Relaxed surfaces of BaAu3Ge (I4mm)

Miller indices refer to the conventional cell with roughly a = 4.8 Å, c = 10.2 Å. A slab's termination, or an adsorbate's site, needn't be the most stable one. Unless it was free, the lattice is the bulk crystal's, which may come from another functional.

A (112) slab (9 Au, 3 Ba and 3 Ge atoms), relaxed in RPBE with the first 9 atoms held:
15
Lattice="6.253 0 0 0 6.9408 0 0 0 23.0185" pbc="T T F"
Au 3.445 0 6.959
Au 1.252 1.958 7.167
Au 1.252 4.983 7.167
Ba 4.438 3.47 7.275
Ge 5.829 0 7.941
Au 1.516 3.47 9.537
Ba 2.401 0 10.127
Au 5.447 1.735 10.073
Au 5.447 5.206 10.073
Ge 3.682 3.47 11.045
Au 5.945 0 12.481
Au 3.4 1.567 12.839
Au 3.4 5.374 12.839
Ba 0.457 3.47 12.952
Ge 1.729 0 14.035

A (112) slab (9 Au, 3 Ba and 3 Ge atoms), relaxed in RPBE with the first 9 atoms held:
15
Lattice="6.253 0 0 0 6.9408 0 0 0 23.0185" pbc="T T F"
Ge 1.716 0 6.517
Ba 0.419 3.47 7.562
Au 3.358 1.615 7.682
Au 3.358 5.326 7.682
Au 5.901 0 8.036
Ge 3.682 3.47 9.537
Ba 2.401 0 10.391
Au 5.447 1.735 10.445
Au 5.447 5.206 10.445
Au 1.516 3.47 10.846
Ge 5.824 0 12.572
Ba 4.418 3.47 13.239
Au 1.24 1.992 13.278
Au 1.24 4.948 13.278
Au 3.423 0 13.54

A (112) slab with H added as an adsorbate (9 Au, 3 Ba, 3 Ge and 1 H atoms), relaxed in RPBE with the first 9 atoms held:
16
Lattice="6.253 0 0 0 6.9408 0 0 0 23.0185" pbc="T T F"
Au 3.445 0 6.959
Au 1.252 1.958 7.167
Au 1.252 4.983 7.167
Ba 4.438 3.47 7.275
Ge 5.829 0 7.941
Au 1.516 3.47 9.537
Ba 2.401 0 10.127
Au 5.447 1.735 10.073
Au 5.447 5.206 10.073
Ge 3.705 3.47 10.863
Au 5.662 6.939 12.476
Au 3.141 1.941 12.906
Au 3.139 5.004 12.902
Ba 0.155 3.471 13.028
Ge 1.706 0.002 13.682
H 1.42 0.001 15.237

A (112) slab with H added as an adsorbate (9 Au, 3 Ba, 3 Ge and 1 H atoms), relaxed in RPBE with the first 9 atoms held:
16
Lattice="6.253 0 0 0 6.9408 0 0 0 23.0185" pbc="T T F"
Ge 1.716 0 6.517
Ba 0.419 3.47 7.562
Au 3.358 1.615 7.682
Au 3.358 5.326 7.682
Au 5.901 0 8.036
Ge 3.682 3.47 9.537
Ba 2.401 0 10.391
Au 5.447 1.735 10.445
Au 5.447 5.206 10.445
Au 1.491 3.47 10.885
Ge 5.818 0 12.568
Ba 4.392 3.47 13.203
Au 1.196 1.866 13.369
Au 1.196 5.074 13.369
Au 3.446 0 13.563
H 1.708 3.47 14.097

A (112) slab with H added as an adsorbate (9 Au, 3 Ba, 3 Ge and 1 H atoms), relaxed in RPBE with the first 9 atoms held:
16
Lattice="6.253 0 0 0 6.9408 0 0 0 23.0185" pbc="T T F"
Ge 1.716 0 6.517
Ba 0.419 3.47 7.562
Au 3.358 1.615 7.682
Au 3.358 5.326 7.682
Au 5.901 0 8.036
Ge 3.682 3.47 9.537
Ba 2.401 0 10.391
Au 5.447 1.735 10.445
Au 5.447 5.206 10.445
Au 1.557 3.548 10.907
Ge 5.891 6.918 12.477
Au 1.203 1.963 13.22
Ba 4.479 3.36 13.286
Au 1.347 4.853 13.404
Au 3.708 6.662 13.724
H 2.409 5.783 14.584

A (112) slab with OH added as an adsorbate (9 Au, 3 Ba, 3 Ge, 1 H and 1 O atoms), relaxed in RPBE with the first 9 atoms held:
17
Lattice="6.253 0 0 0 6.9408 0 0 0 23.0185" pbc="T T F"
Au 3.445 0 6.959
Au 1.252 1.958 7.167
Au 1.252 4.983 7.167
Ba 4.438 3.47 7.275
Ge 5.829 0 7.941
Au 1.516 3.47 9.537
Ba 2.401 0 10.127
Au 5.447 1.735 10.073
Au 5.447 5.206 10.073
Ge 3.634 3.456 11.125
Au 6.113 6.903 12.505
Au 3.572 5.52 12.725
Au 3.686 1.482 12.794
Ba 0.579 3.46 13.122
Ge 1.777 6.846 14.155
O 1.224 5.104 15.069
H 1.824 4.961 15.82

A (112) slab with OH added as an adsorbate (9 Au, 3 Ba, 3 Ge, 1 H and 1 O atoms), relaxed in RPBE with the first 9 atoms held:
17
Lattice="6.253 0 0 0 6.9408 0 0 0 23.0185" pbc="T T F"
Au 3.445 0 6.959
Au 1.252 1.958 7.167
Au 1.252 4.983 7.167
Ba 4.438 3.47 7.275
Ge 5.829 0 7.941
Au 1.516 3.47 9.537
Ba 2.401 0 10.127
Au 5.447 1.735 10.073
Au 5.447 5.206 10.073
Ge 3.689 3.47 10.886
Au 5.582 0.001 12.491
Au 3.17 1.879 12.897
Au 3.172 5.065 12.893
Ba 0.163 3.472 13.058
Ge 1.636 6.939 13.683
O 1.187 6.928 15.503
H 2.006 6.922 16.03
